Relaxed structures: P21/c La2SiO5(10-1) on Fd-3m Si(111)

2 cells of La2SiO5(10-1) on 12 of Si(111), with [010] along [10-1]; the film is strained by +3.1% and +2.4% in the plane and −1.7% along its normal. The learned potential PET-MAD placed the film on the substrate, for up to three pairs of terminations. DFT then relaxed up to 6 Å on each side of the interface, with the rest of the substrate held and the rest of the film rigid, and the same atoms of each slab alone.

The interface (12 H, 48 La, 120 O and 216 Si atoms), relaxed in r2SCAN+rVV10:
396
Lattice="-7.6806 0 0 0 -19.9548 0 0 0 57.6" pbc="T T F"
H -7.669 -19.949 6.888
H -3.829 -19.949 6.888
H -5.749 -16.623 6.888
H -1.909 -16.623 6.888
H -7.669 -13.297 6.888
H -3.829 -13.297 6.888
H -5.749 -9.972 6.888
H -1.909 -9.972 6.888
H -7.669 -6.646 6.888
H -3.829 -6.646 6.888
H -5.749 -3.32 6.888
H -1.909 -3.32 6.888
Si -7.672 -19.951 8.382
Si -3.832 -19.951 8.382
Si -5.752 -16.625 8.382
Si -1.912 -16.625 8.382
Si -7.672 -13.299 8.382
Si -3.832 -13.299 8.382
Si -5.752 -9.973 8.382
Si -1.912 -9.973 8.382
Si -7.672 -6.648 8.382
Si -3.832 -6.648 8.382
Si -5.752 -3.322 8.382
Si -1.912 -3.322 8.382
Si -5.753 -18.844 9.138
Si -1.913 -18.844 9.138
Si -7.673 -15.518 9.138
Si -3.833 -15.518 9.138
Si -5.753 -12.192 9.138
Si -1.913 -12.192 9.138
Si -7.673 -8.866 9.138
Si -3.833 -8.866 9.138
Si -5.753 -5.54 9.138
Si -1.913 -5.54 9.138
Si -7.673 -2.215 9.138
Si -3.833 -2.215 9.138
Si -5.751 -18.843 11.487
Si -1.911 -18.843 11.487
Si -7.671 -15.517 11.487
Si -3.831 -15.517 11.487
Si -5.751 -12.191 11.487
Si -1.911 -12.191 11.487
Si -7.671 -8.865 11.487
Si -3.831 -8.865 11.487
Si -5.751 -5.539 11.487
Si -1.911 -5.539 11.487
Si -7.671 -2.214 11.487
Si -3.831 -2.214 11.487
Si -7.671 -17.735 12.266
Si -3.831 -17.735 12.266
Si -5.751 -14.409 12.266
Si -1.911 -14.409 12.266
Si -7.671 -11.083 12.266
Si -3.831 -11.083 12.266
Si -5.751 -7.757 12.266
Si -1.911 -7.757 12.266
Si -7.671 -4.431 12.266
Si -3.831 -4.431 12.266
Si -5.751 -1.106 12.266
Si -1.911 -1.106 12.266
Si -3.84 -17.738 14.613
Si 0 -17.738 14.613
Si -5.76 -14.412 14.613
Si -1.92 -14.412 14.613
Si -3.84 -11.086 14.613
Si 0 -11.086 14.613
Si -5.76 -7.76 14.613
Si -1.92 -7.76 14.613
Si -3.84 -4.434 14.613
Si 0 -4.434 14.613
Si -5.76 -1.109 14.613
Si -1.92 -1.109 14.613
Si -5.76 -16.629 15.397
Si -1.92 -16.629 15.397
Si -3.84 -13.303 15.397
Si 0 -13.303 15.397
Si -5.76 -9.977 15.397
Si -1.92 -9.977 15.397
Si -3.84 -6.652 15.397
Si 0 -6.652 15.397
Si -5.76 -3.326 15.397
Si -1.92 -3.326 15.397
Si -3.84 0 15.397
Si 0 0 15.397
Si -5.76 -16.629 17.748
Si -1.92 -16.629 17.748
Si -3.84 -13.303 17.748
Si 0 -13.303 17.748
Si -5.76 -9.977 17.748
Si -1.92 -9.977 17.748
Si -3.84 -6.652 17.748
Si 0 -6.652 17.748
Si -5.76 -3.326 17.748
Si -1.92 -3.326 17.748
Si -3.84 0 17.748
Si 0 0 17.748
Si -5.76 -18.846 18.532
Si -1.92 -18.846 18.532
Si -3.84 -15.52 18.532
Si 0 -15.52 18.532
Si -5.76 -12.195 18.532
Si -1.92 -12.195 18.532
Si -3.84 -8.869 18.532
Si 0 -8.869 18.532
Si -5.76 -5.543 18.532
Si -1.92 -5.543 18.532
Si -3.84 -2.217 18.532
Si 0 -2.217 18.532
Si -5.76 -18.846 20.884
Si -1.92 -18.846 20.884
Si -3.84 -15.52 20.884
Si 0 -15.52 20.884
Si -5.76 -12.195 20.884
Si -1.92 -12.195 20.884
Si -3.84 -8.869 20.884
Si 0 -8.869 20.884
Si -5.76 -5.543 20.884
Si -1.92 -5.543 20.884
Si -3.84 -2.217 20.884
Si 0 -2.217 20.884
Si -3.84 -17.738 21.668
Si 0 -17.738 21.668
Si -5.76 -14.412 21.668
Si -1.92 -14.412 21.668
Si -3.84 -11.086 21.668
Si 0 -11.086 21.668
Si -5.76 -7.76 21.668
Si -1.92 -7.76 21.668
Si -3.84 -4.434 21.668
Si 0 -4.434 21.668
Si -5.76 -1.109 21.668
Si -1.92 -1.109 21.668
Si -3.84 -17.738 24.02
Si 0 -17.738 24.02
Si -5.76 -14.412 24.02
Si -1.92 -14.412 24.02
Si -3.84 -11.086 24.02
Si 0 -11.086 24.02
Si -5.76 -7.76 24.02
Si -1.92 -7.76 24.02
Si -3.84 -4.434 24.02
Si 0 -4.434 24.02
Si -5.76 -1.109 24.02
Si -1.92 -1.109 24.02
Si -5.76 -16.629 24.804
Si -1.92 -16.629 24.804
Si -3.84 -13.303 24.804
Si 0 -13.303 24.804
Si -5.76 -9.977 24.804
Si -1.92 -9.977 24.804
Si -3.84 -6.652 24.804
Si 0 -6.652 24.804
Si -5.76 -3.326 24.804
Si -1.92 -3.326 24.804
Si -3.84 0 24.804
Si 0 0 24.804
Si -5.758 -16.629 27.135
Si -1.867 -16.623 27.143
Si -1.907 -3.32 27.136
Si -0.018 -13.267 27.175
Si -3.879 -13.244 27.176
Si -5.771 -9.971 27.182
Si -1.935 -9.968 27.169
Si -3.878 -6.674 27.159
Si -0.042 -6.644 27.164
Si -5.725 -3.347 27.18
Si -7.657 -0.043 27.166
Si -3.823 -0.028 27.165
Si -3.818 -15.508 27.78
Si -5.737 -18.844 27.888
Si -1.898 -18.85 27.883
Si -7.641 -15.484 27.929
Si -1.983 -5.518 27.899
Si -1.946 -12.17 27.989
Si -3.85 -8.877 27.992
Si -0.014 -8.86 27.962
Si -5.792 -5.575 27.97
Si -7.654 -2.265 27.958
Si -3.795 -2.233 27.999
Si -5.814 -12.161 28.059
Si -3.774 -15.532 30.093
Si -1.992 -5.497 30.228
Si -5.803 -18.945 30.271
Si -1.829 -18.821 30.252
Si -7.632 -15.505 30.279
Si -0.096 -8.81 30.33
Si -5.902 -5.622 30.343
Si -7.566 -2.349 30.305
Si -2.079 -12.254 30.357
Si -3.774 -8.924 30.359
Si -3.806 -2.165 30.392
Si -5.804 -12.108 30.49
Si -3.858 -17.791 30.623
Si -7.617 -17.716 31.008
Si -5.634 -14.43 30.996
Si -3.984 -4.446 31.022
Si -1.724 -1.089 31.018
Si -1.928 -14.516 31.061
Si -0.229 -11.018 31.146
Si -5.742 -7.893 31.133
Si -1.953 -7.612 31.16
Si -5.745 -1.126 31.177
Si -0.113 -4.537 31.262
Si -3.868 -11.065 31.405
O -5.195 -14.748 32.615
O -1.391 -1.006 32.695
O -5.698 -8.007 32.837
O -4.082 -4.54 32.765
O -0.465 -10.817 32.873
O -2.045 -18.487 33.7
La -1.733 -3.404 33.749
O -6.437 -3.132 33.75
La -3.76 -16.913 33.791
La -1.628 -13.344 33.832
La -3.613 -7.041 33.794
O -5.498 -18.351 33.925
O -6.867 -13.139 33.881
O -1.96 -8.64 34.024
Si -5.168 -4.063 34.026
Si -1.625 -0.048 34.047
Si -5.555 -14.071 34.077
La -7.589 -7.066 34.071
La -7.536 -17.31 34.19
La -5.747 -10.972 34.167
Si -1.224 -10.045 34.18
La -5.648 -0.806 34.294
O -1.782 -5.657 34.528
O -1.776 -15.605 34.583
O -4.352 -13.088 34.62
O -5.529 -5.525 34.694
O -0.183 -19.834 34.829
O -2.704 -0.942 34.822
O -2.135 -11.16 34.878
O -4.083 -3.209 34.893
O -5.733 -15.423 34.954
O -7.528 -9.591 34.973
O -1.226 -3.296 36.025
O -4.824 -9.676 36.108
O -1.282 -13.354 36.197
O -4.851 -19.799 36.391
O -3.582 -17.289 36.352
O -3.567 -7.26 36.367
O -6.559 -11.853 36.488
O -7.454 -7.036 36.455
O -6.517 -1.908 36.529
O -7.515 -17.178 36.568
La -3.361 -11.999 36.846
La -1.713 -15.674 36.949
La -3.382 -1.978 36.862
La -1.694 -5.628 36.963
Si -0.101 -12.695 37.149
Si -3.989 -8.666 37.125
Si -0.1 -2.722 37.097
Si -3.972 -18.665 37.184
La -5.556 -15.804 37.345
La -5.53 -5.759 37.289
La -7.183 -19.491 37.406
La -7.151 -9.471 37.385
O -3.627 -14.323 37.668
O -3.593 -4.383 37.705
O -2.709 -19.43 37.832
O -2.788 -9.523 37.769
O -7.377 -4.108 37.898
O -7.291 -14.035 37.96
O -0.978 -11.6 38.016
O -0.999 -1.669 37.99
O -5.119 -18.098 38.233
O -5.119 -8.12 38.233
O -4.007 -11.855 39.158
O -4.007 -1.878 39.158
O -0.439 -18.284 39.411
O -0.439 -8.307 39.411
O -1.729 -15.836 39.486
O -6.347 -10.433 39.547
O -1.729 -5.859 39.486
O -6.347 -0.456 39.547
O -5.565 -15.592 39.699
O -5.565 -5.615 39.699
La -1.931 -10.48 39.965
La -1.931 -0.503 39.965
La -3.607 -14.181 40.079
La -3.607 -4.204 40.079
Si -5.129 -11.251 40.208
Si -5.129 -1.273 40.208
Si -1.29 -17.195 40.307
Si -1.29 -7.218 40.307
La -7.446 -14.266 40.439
La -7.446 -4.289 40.439
La -5.771 -17.965 40.55
La -5.771 -7.988 40.55
O -1.72 -12.852 40.818
O -1.72 -2.875 40.818
O -2.511 -18.012 40.965
O -5.569 -12.611 41.028
O -2.511 -8.035 40.965
O -5.569 -2.634 41.028
O -4.284 -10.162 41.109
O -4.284 -0.184 41.109
O -0.173 -16.588 41.361
O -0.173 -6.611 41.361
O -1.282 -10.346 42.284
O -1.282 -0.369 42.284
O -4.852 -16.773 42.539
O -4.852 -6.796 42.539
O -3.566 -14.322 42.615
O -3.566 -4.345 42.615
O -6.628 -18.898 42.677
O -6.628 -8.92 42.677
O -7.409 -14.083 42.829
O -7.409 -4.106 42.829
La -3.363 -18.944 43.095
La -3.363 -8.967 43.095
La -1.685 -12.669 43.208
La -1.685 -2.691 43.208
Si -0.164 -19.717 43.338
Si -0.164 -9.74 43.338
Si -4.003 -15.683 43.438
Si -4.003 -5.705 43.438
La -5.527 -12.753 43.565
La -5.527 -2.776 43.565
La -7.203 -16.457 43.68
La -7.203 -6.479 43.68
O -3.572 -11.341 43.946
O -3.572 -1.363 43.946
O -2.78 -16.499 44.092
O -2.78 -6.522 44.092
O -1.01 -18.627 44.238
O -7.405 -11.1 44.158
O -1.01 -8.649 44.238
O -7.405 -1.123 44.158
O -5.119 -15.075 44.491
O -5.119 -5.098 44.491
O -4.007 -18.81 45.416
O -4.007 -8.833 45.416
O -0.439 -15.262 45.669
O -1.729 -12.813 45.744
O -0.439 -5.284 45.669
O -1.729 -2.836 45.744
O -6.364 -17.425 45.806
O -6.364 -7.447 45.806
O -5.551 -12.544 45.947
O -5.551 -2.567 45.947
La -1.955 -17.421 46.204
La -1.955 -7.444 46.204
La -3.614 -11.174 46.339
La -3.614 -1.197 46.339
Si -5.119 -18.194 46.473
Si -5.119 -8.216 46.473
Si -1.288 -14.175 46.561
Si -1.288 -4.197 46.561
La -7.439 -11.252 46.705
La -7.439 -1.274 46.705
La -5.716 -14.986 46.828
La -5.716 -5.008 46.828
O -1.707 -19.801 47.075
O -1.707 -9.824 47.075
O -2.541 -14.94 47.227
O -2.541 -4.962 47.227
O -5.575 -19.538 47.326
O -4.235 -17.089 47.307
O -5.575 -9.561 47.326
O -4.235 -7.112 47.307
O -0.148 -13.598 47.614
O -0.148 -3.621 47.614
O -1.28 -17.264 48.478
O -1.28 -7.286 48.478
O -5.012 -13.717 48.759
O -5.012 -3.739 48.759
O -6.53 -15.947 48.901
O -3.607 -11.312 48.861
O -6.53 -5.969 48.901
O -3.607 -1.335 48.861
O -7.517 -11.203 49.113
O -7.517 -1.225 49.113
La -1.725 -19.565 49.382
La -3.132 -15.858 49.412
La -1.725 -9.588 49.382
La -3.132 -5.88 49.412
Si -0.081 -16.771 49.54
Si -0.081 -6.794 49.54
Si -4.104 -12.671 49.678
Si -4.104 -2.694 49.678
La -5.476 -19.705 49.785
La -5.476 -9.728 49.785
La -7.248 -13.443 49.855
La -7.248 -3.466 49.855
O -3.608 -18.37 50.016
O -3.608 -8.392 50.016
O -7.348 -18.215 50.188
O -2.85 -13.546 50.188
O -7.348 -8.238 50.188
O -2.85 -3.569 50.188
O -0.91 -15.664 50.411
O -0.91 -5.686 50.411
O -5.259 -12.085 50.693
O -5.259 -2.107 50.693

The strained slab of P21/c La2SiO5(10-1) alone (48 La, 120 O and 24 Si atoms), relaxed in r2SCAN+rVV10:
192
Lattice="-7.6806 0 0 0 -19.9548 0 0 0 32" pbc="T T F"
O -3.874 -14.822 7.122
O -3.874 -4.844 7.122
O -0.568 -11.276 7.389
O -0.568 -1.298 7.389
O -1.795 -18.688 7.604
O -6.286 -13.362 7.596
O -1.795 -8.71 7.604
O -6.288 -3.385 7.596
O -5.522 -18.53 7.799
O -5.522 -8.552 7.799
La -3.658 -17.181 8.035
La -1.891 -13.444 7.972
La -3.658 -7.203 8.035
La -1.891 -3.466 7.972
Si -5.043 -14.238 8.128
Si -5.044 -4.26 8.129
Si -1.392 -10.159 8.259
Si -1.392 -0.182 8.259
La -7.423 -17.349 8.439
La -6.001 -11.059 8.403
La -7.423 -7.371 8.44
La -6.001 -1.081 8.403
O -1.598 -15.736 8.695
O -1.598 -5.758 8.695
O -5.54 -15.601 8.946
O -2.637 -10.984 8.878
O -5.54 -5.624 8.946
O -2.637 -1.006 8.878
O -4.154 -13.19 9.061
O -4.155 -3.212 9.061
O -0.197 -19.651 9.328
O -0.196 -9.673 9.328
O -1.311 -13.305 10.211
O -1.312 -3.328 10.212
O -4.903 -19.814 10.51
O -3.555 -17.363 10.495
O -4.903 -9.837 10.51
O -3.555 -7.385 10.495
O -6.586 -11.972 10.583
O -6.587 -1.994 10.584
O -7.439 -17.107 10.744
O -7.44 -7.13 10.744
La -3.409 -11.934 10.993
La -3.409 -1.956 10.993
La -1.686 -15.657 11.118
La -1.686 -5.68 11.118
Si -4.01 -18.713 11.346
Si -0.155 -12.74 11.254
Si -4.01 -8.736 11.346
Si -0.155 -2.763 11.254
La -5.517 -15.762 11.479
La -5.517 -5.785 11.479
La -7.175 -19.482 11.616
La -7.175 -9.505 11.616
O -3.59 -14.387 11.87
O -3.59 -4.41 11.87
O -2.759 -19.494 11.993
O -7.402 -14.113 12.05
O -2.758 -9.517 11.993
O -7.402 -4.136 12.05
O -0.991 -11.658 12.159
O -0.992 -1.68 12.159
O -5.119 -18.098 12.411
O -5.119 -8.12 12.411
O -4.007 -11.855 13.336
O -4.007 -1.878 13.336
O -0.439 -18.284 13.589
O -0.439 -8.307 13.589
O -1.729 -15.836 13.663
O -6.347 -10.433 13.725
O -1.729 -5.859 13.663
O -6.347 -0.456 13.725
O -5.564 -15.592 13.877
O -5.564 -5.615 13.877
La -1.93 -10.48 14.143
La -1.93 -0.503 14.143
La -3.607 -14.181 14.257
La -3.607 -4.203 14.257
Si -5.129 -11.25 14.386
Si -5.129 -1.273 14.386
Si -1.29 -17.195 14.485
Si -1.29 -7.218 14.485
La -7.446 -14.266 14.617
La -7.446 -4.288 14.617
La -5.771 -17.965 14.728
La -5.771 -7.988 14.728
O -1.72 -12.852 14.996
O -1.72 -2.875 14.996
O -2.511 -18.012 15.142
O -2.511 -8.035 15.142
O -5.569 -12.611 15.205
O -5.569 -2.634 15.205
O -4.284 -10.161 15.287
O -4.284 -0.184 15.287
O -0.173 -16.588 15.539
O -0.173 -6.611 15.539
O -1.281 -10.346 16.462
O -1.281 -0.369 16.462
O -4.852 -16.773 16.717
O -4.852 -6.796 16.717
O -3.566 -14.322 16.792
O -3.566 -4.344 16.792
O -6.627 -18.898 16.855
O -6.627 -8.92 16.855
O -7.408 -14.083 17.007
O -7.408 -4.106 17.007
La -3.362 -18.944 17.273
La -3.362 -8.967 17.273
La -1.685 -12.668 17.386
La -1.685 -2.691 17.386
Si -0.164 -19.717 17.516
Si -0.164 -9.739 17.516
Si -4.003 -15.683 17.615
Si -4.003 -5.705 17.615
La -5.527 -12.753 17.743
La -5.527 -2.775 17.743
La -7.202 -16.457 17.858
La -7.202 -6.479 17.858
O -3.572 -11.341 18.124
O -3.572 -1.363 18.124
O -2.78 -16.499 18.27
O -7.405 -11.1 18.336
O -2.78 -6.522 18.27
O -7.405 -1.122 18.336
O -1.01 -18.626 18.416
O -1.01 -8.649 18.416
O -5.119 -15.075 18.669
O -5.119 -5.098 18.669
O -4.007 -18.81 19.594
O -4.007 -8.833 19.594
O -0.439 -15.261 19.847
O -0.439 -5.284 19.847
O -1.729 -12.813 19.922
O -1.729 -2.836 19.922
O -6.364 -17.425 19.984
O -6.364 -7.447 19.984
O -5.551 -12.544 20.125
O -5.551 -2.567 20.125
La -1.955 -17.421 20.382
La -1.955 -7.444 20.382
La -3.614 -11.174 20.517
La -3.614 -1.197 20.517
Si -5.118 -18.194 20.651
Si -1.287 -14.175 20.738
Si -5.118 -8.216 20.651
Si -1.287 -4.197 20.738
La -7.439 -11.251 20.882
La -7.439 -1.274 20.882
La -5.716 -14.985 21.006
La -5.716 -5.008 21.006
O -1.706 -19.801 21.253
O -1.706 -9.824 21.253
O -2.541 -14.94 21.404
O -2.541 -4.962 21.404
O -5.575 -19.538 21.504
O -4.235 -17.089 21.485
O -5.575 -9.561 21.504
O -4.235 -7.112 21.485
O -0.148 -13.598 21.792
O -0.148 -3.621 21.792
O -1.28 -17.263 22.656
O -1.28 -7.286 22.656
O -5.011 -13.717 22.937
O -5.011 -3.739 22.937
O -3.607 -11.312 23.039
O -3.607 -1.334 23.039
O -6.529 -15.947 23.079
O -6.529 -5.969 23.079
O -7.517 -11.203 23.291
O -7.517 -1.225 23.291
La -1.724 -19.565 23.56
La -3.132 -15.857 23.59
La -1.724 -9.587 23.56
La -3.132 -5.88 23.59
Si -0.081 -16.771 23.717
Si -0.081 -6.793 23.717
Si -4.104 -12.671 23.856
Si -4.104 -2.693 23.856
La -5.476 -19.705 23.962
La -7.247 -13.443 24.033
La -5.476 -9.728 23.962
La -7.247 -3.466 24.033
O -3.607 -18.369 24.194
O -3.607 -8.392 24.194
O -7.347 -18.215 24.366
O -2.849 -13.546 24.365
O -7.347 -8.238 24.366
O -2.849 -3.568 24.365
O -0.91 -15.664 24.589
O -0.91 -5.686 24.589
O -5.258 -12.085 24.871
O -5.258 -2.107 24.871
